Relaxed surfaces of TaW2Ga2B4 (Immm)

Miller indices refer to the conventional cell with roughly a = 3.2 Å, b = 19.2 Å, c = 3.1 Å. A slab's termination, or an adsorbate's site, needn't be the most stable one. Unless it was free, the lattice is the bulk crystal's, which may come from another functional.

A (010) slab (16 B, 8 Ga, 4 Ta and 8 W atoms), relaxed in r2SCAN with the first 20 atoms held:
36
Lattice="4.4954 0 0 0.1129 4.494 0 0 0 34.0665" pbc="T T F"
B 2.248 0 11.988
B 0.056 2.247 11.988
Ta 0 0 12.897
Ta 2.304 2.247 12.897
B 2.248 0 13.806
B 0.056 2.247 13.806
B 1.152 1.124 14.718
B 3.456 3.371 14.718
W 3.4 1.124 15.481
W 1.209 3.371 15.481
Ga 1.152 1.124 17.033
Ga 3.456 3.371 17.033
Ga 3.4 1.124 18.345
Ga 1.209 3.371 18.345
W 1.152 1.124 19.897
W 3.456 3.371 19.897
B 3.4 1.124 20.66
B 1.209 3.371 20.66
B 0 0 21.571
B 2.304 2.247 21.571
Ga 1.209 3.371 7.112
Ga 1.152 1.124 8.55
Ga 3.456 3.371 8.55
W 3.4 1.124 10.359
W 1.209 3.371 10.371
B 1.152 1.124 11.017
B 3.456 3.371 11.017
Ta 0.067 2.257 22.486
Ta 2.35 4.484 22.486
B 2.292 2.259 23.4
B 0.125 4.482 23.4
B 3.4 1.124 24.287
B 1.209 3.371 24.445
W 1.152 1.124 25.021
W 3.456 3.371 25.021
Ga 3.4 1.124 26.542

A (010) slab (8 B, 4 Ga, 2 Ta and 4 W atoms), relaxed in r2SCAN:
18
Lattice="3.1386 0 0 0 3.2184 0 0 0 32.755" pbc="T T F"
Ga 1.569 0 7.333
W 0 1.609 9.042
B 1.569 0 9.717
B 0 0 10.668
Ta 1.569 1.609 11.571
B 0 0 12.488
B 1.569 0 13.394
W 0 1.609 14.17
Ga 1.569 0 15.718
Ga 0 1.609 17.037
W 1.569 0 18.585
B 0 1.609 19.361
B 1.569 1.609 20.267
Ta 0 0 21.184
B 1.569 1.609 22.087
B 0 1.609 23.039
W 1.569 0 23.713
Ga 0 1.609 25.422

A (010) slab (24 B, 12 Ga, 6 Ta and 12 W atoms), relaxed in r2SCAN with the first 30 atoms held:
54
Lattice="4.4954 0 0 -2.0784 6.741 0 0 0 34.0665" pbc="T T F"
B 2.248 0 11.988
B 0.056 2.247 11.988
B 2.361 4.494 11.988
Ta 0 0 12.897
Ta 2.304 2.247 12.897
Ta 0.113 4.494 12.897
B 2.248 0 13.806
B 0.056 2.247 13.806
B 2.361 4.494 13.806
B 1.152 1.124 14.718
B -1.039 3.371 14.718
B 1.265 5.618 14.718
W 3.4 1.124 15.481
W 1.209 3.371 15.481
W -0.983 5.618 15.481
Ga 1.152 1.124 17.033
Ga -1.039 3.371 17.033
Ga 1.265 5.618 17.033
Ga 3.4 1.124 18.345
Ga 1.209 3.371 18.345
Ga -0.983 5.618 18.345
W 1.152 1.124 19.897
W -1.039 3.371 19.897
W 1.265 5.618 19.897
B 3.4 1.124 20.66
B 1.209 3.371 20.66
B -0.983 5.618 20.66
B 0 0 21.571
B 2.304 2.247 21.571
B 0.113 4.494 21.571
Ga -0.983 5.618 7.133
Ga 1.122 1.078 8.566
Ga -1.009 3.416 8.566
Ga 1.265 5.618 8.557
W 3.393 1.14 10.357
W 1.215 3.354 10.357
W -0.983 5.618 10.387
B 1.149 1.123 11.019
B -1.036 3.371 11.019
B 1.265 5.618 11.021
Ta 0.056 2.247 22.476
Ta 2.364 4.499 22.494
Ta 0.166 6.736 22.494
B 2.304 2.247 23.381
B 0.107 4.504 23.402
B -2.073 6.732 23.402
B 3.403 1.13 24.307
B 1.206 3.364 24.307
B -0.983 5.618 24.424
W 1.155 1.134 25.023
W 3.453 3.361 25.023
W 1.265 5.618 25.03
Ga 3.396 1.044 26.597
Ga 1.212 3.45 26.597
